Relaxed surfaces of BaMgSi (P4/nmm)

Miller indices refer to the conventional cell with roughly a = 4.6 Å, c = 7.9 Å. A slab's termination, or an adsorbate's site, needn't be the most stable one. Unless it was free, the lattice is the bulk crystal's, which may come from another functional.

A (001) slab with N added as an adsorbate (Ba4Mg4NSi4), relaxed in RPBE with the first 8 atoms held:
13
Lattice="4.6973 4.6973 0 -4.6973 4.6973 0 0 0 21.154" pbc="T T F"
Ba 1.174 1.174 6.642
Ba 1.174 5.872 6.642
Si -1.174 3.523 7.718
Si 3.523 3.523 7.718
Mg -1.174 1.174 9.327
Mg -3.523 3.523 9.327
Mg 1.174 3.523 9.327
Mg -1.174 5.872 9.327
Si 1.211 5.872 10.915
Si -3.472 5.872 10.978
Ba -0.991 3.314 12.22
Ba 3.707 3.732 12.22
N 0.429 1.174 12.52

A (001) slab with N added as an adsorbate (Ba4Mg4NSi4), relaxed in RPBE with the first 8 atoms held:
13
Lattice="4.6973 4.6973 0 -4.6973 4.6973 0 0 0 21.154" pbc="T T F"
Ba 1.174 1.174 6.642
Ba 1.174 5.872 6.642
Si -1.174 3.523 7.718
Si 3.523 3.523 7.718
Mg -1.174 1.174 9.327
Mg -3.523 3.523 9.327
Mg 1.174 3.523 9.327
Mg -1.174 5.872 9.327
Si 1.364 5.872 10.901
Si 1.056 1.174 11.038
N -1.912 5.872 11.3
Ba -1.201 3.619 12.151
Ba -1.201 8.124 12.151

A (001) slab with N added as an adsorbate (Ba4Mg4NSi4), relaxed in RPBE with the first 8 atoms held:
13
Lattice="4.6973 4.6973 0 -4.6973 4.6973 0 0 0 21.154" pbc="T T F"
Ba 1.174 1.174 6.642
Ba 1.174 5.872 6.642
Si -1.174 3.523 7.718
Si 3.523 3.523 7.718
Mg -1.174 1.174 9.327
Mg -3.523 3.523 9.327
Mg 1.174 3.523 9.327
Mg -1.174 5.872 9.327
Si 1.199 5.896 10.925
Si 1.222 1.222 10.993
Ba -1.193 3.504 12.162
Ba 3.743 3.743 12.255
N 0.825 0.825 12.618

A (001) slab with N added as an adsorbate (Ba4Mg4NSi4), relaxed in RPBE with the first 8 atoms held:
13
Lattice="4.6973 4.6973 0 -4.6973 4.6973 0 0 0 21.154" pbc="T T F"
Ba 1.174 1.174 6.642
Ba 1.174 5.872 6.642
Si -1.174 3.523 7.718
Si 3.523 3.523 7.718
Mg -1.174 1.174 9.327
Mg -3.523 3.523 9.327
Mg 1.174 3.523 9.327
Mg -1.174 5.872 9.327
Si 1.174 5.872 10.937
Si 1.174 1.174 10.991
Ba -1.174 3.523 12.204
Ba 3.523 3.523 12.204
N 1.174 1.174 12.701
